Relaxed surfaces of HgFe3 (P42/mcm)

Miller indices refer to the conventional cell with roughly a = 8.8 Å, c = 2.9 Å. A slab's termination, or an adsorbate's site, needn't be the most stable one. Unless it was free, the lattice is the bulk crystal's, which may come from another functional.

A (101) slab (48 Fe and 16 Hg atoms, net moment 135.9 μB), relaxed in r2SCAN with the first 24 atoms held:
64
Lattice="8.6019 0 0 0 9.1411 0 0 0 25.194" pbc="T T F"
Hg 7.346 3.275 10.717
Fe 3.432 3.145 10.764
Fe 1.118 7.481 10.848
Fe 5.31 7.613 10.8
Fe 7.484 5.846 11.436
Fe 5.17 1.041 11.52
Fe 3.292 5.714 11.483
Hg 1.256 0.911 11.567
Fe 5.17 3.668 12.219
Hg 1.256 3.798 12.172
Fe 7.484 8.004 12.303
Fe 3.292 8.137 12.256
Fe 5.31 6.237 12.939
Fe 1.118 6.369 12.891
Hg 7.346 1.434 13.022
Fe 3.432 1.564 12.975
Hg 7.346 4.322 13.627
Fe 3.432 4.191 13.674
Fe 5.31 8.66 13.711
Fe 1.118 8.527 13.758
Fe 7.484 6.893 14.346
Fe 5.17 2.088 14.43
Fe 3.292 6.76 14.394
Hg 1.256 1.957 14.477
Hg 1.017 1.084 6.61
Hg 7.27 8.26 7.048
Hg 6.97 2.243 7.282
Fe 5.104 4.194 7.599
Fe 3.147 8.555 7.591
Hg 1.011 3.834 7.675
Fe 1.031 6.703 8.192
Fe 5.207 6.651 8.204
Fe 3.157 2.089 8.313
Fe 7.232 4.934 8.574
Fe 5.172 0.013 8.676
Fe 3.236 4.735 8.883
Fe 1.268 8.965 8.923
Fe 5.201 2.556 9.369
Fe 3.206 7.136 9.508
Fe 7.474 7.11 9.463
Hg 7.44 0.544 9.993
Fe 0.987 5.273 10.011
Fe 3.362 0.456 10.122
Fe 5.319 5.194 10.157
Fe 3.283 0.039 15.037
Fe 5.24 4.776 15.072
Hg 1.162 4.688 15.201
Fe 7.615 9.101 15.183
Fe 5.396 7.238 15.686
Fe 1.128 7.264 15.731
Fe 3.401 2.677 15.826
Fe 5.366 0.497 16.311
Fe 7.334 5.408 16.271
Fe 3.43 5.219 16.518
Fe 1.369 0.298 16.62
Fe 5.445 3.144 16.881
Fe 3.394 7.722 16.99
Fe 7.571 7.671 17.002
Hg 7.591 1.398 17.519
Fe 3.498 1.039 17.595
Fe 5.455 5.819 17.604
Hg 1.632 2.99 17.912
Hg 1.332 6.113 18.146
Hg 7.585 4.148 18.584

A (201) slab (60 Fe and 20 Hg atoms, net moment 170 μB), relaxed in r2SCAN with the first 24 atoms held:
80
Lattice="8.6019 0 0 0 10.5951 0 0 0 26.7089" pbc="T T F"
Hg 1.256 7.34 12.025
Fe 1.118 10.009 12.01
Fe 5.17 7.227 12.106
Fe 5.31 9.895 12.092
Fe 5.31 1.842 12.169
Hg 1.256 4.397 12.236
Fe 5.17 4.51 12.155
Fe 1.118 1.728 12.251
Fe 3.292 0.203 13.348
Fe 7.484 0.317 13.265
Hg 7.346 8.243 13.28
Fe 3.292 2.745 13.425
Fe 3.432 5.413 13.411
Fe 3.432 8.13 13.361
Fe 7.484 2.631 13.507
Hg 7.346 5.3 13.492
Fe 1.118 1.22 14.521
Hg 1.256 9.146 14.536
Fe 5.31 1.106 14.603
Fe 5.17 9.033 14.617
Fe 5.31 3.648 14.68
Hg 1.256 6.203 14.747
Fe 5.17 6.315 14.666
Fe 1.118 3.533 14.762
Hg 3.308 0.175 6.218
Hg 8.112 1.697 7.103
Hg 6.2 3.964 7.563
Fe 5.371 9.209 7.619
Fe 1.03 9.823 7.628
Fe 5.465 1.139 7.757
Fe 5.563 6.7 7.792
Fe 7.653 8.01 8.228
Hg 1.128 6.027 8.414
Fe 3.241 1.734 8.693
Fe 3.491 4.507 8.678
Fe 3.428 7.404 8.712
Fe 7.452 10.302 8.72
Fe 3.289 9.914 8.771
Hg 1.068 3.18 9.182
Fe 1.105 8.522 9.576
Fe 5.169 2.661 9.745
Fe 1.138 0.393 9.829
Fe 5.253 5.446 9.84
Fe 5.438 8.223 9.803
Fe 5.307 0.176 9.903
Hg 7.564 6.488 10.487
Hg 7.389 3.635 10.822
Fe 7.555 9.23 10.825
Fe 3.359 6.257 10.898
Fe 7.477 1.009 10.967
Fe 3.362 3.542 10.95
Fe 3.264 9.037 10.997
Fe 3.261 1.007 11.058
Fe 3.268 1.953 15.693
Fe 7.473 1.93 15.805
Fe 3.258 4.497 15.771
Fe 3.352 10.047 15.831
Fe 3.373 7.28 15.914
Fe 7.555 4.295 15.952
Hg 7.418 9.897 15.976
Hg 7.51 7.043 16.272
Fe 1.164 2.543 16.944
Fe 5.31 2.748 16.901
Fe 5.411 5.273 16.932
Fe 5.244 8.257 16.876
Fe 5.215 0.265 17.029
Fe 1.092 5.046 17.156
Hg 0.956 10.367 17.746
Fe 3.199 1.144 17.975
Fe 3.28 3.567 17.978
Fe 3.343 5.975 18.036
Fe 7.473 3.193 18.068
Fe 3.429 9.061 18.061
Hg 1.107 7.511 18.297
Fe 7.618 5.473 18.486
Fe 1.093 3.856 19.122
Fe 5.379 4.333 19.075
Hg 5.469 7.178 19.324
Hg 5.391 1.6 19.476
Hg 8.395 1.505 19.923
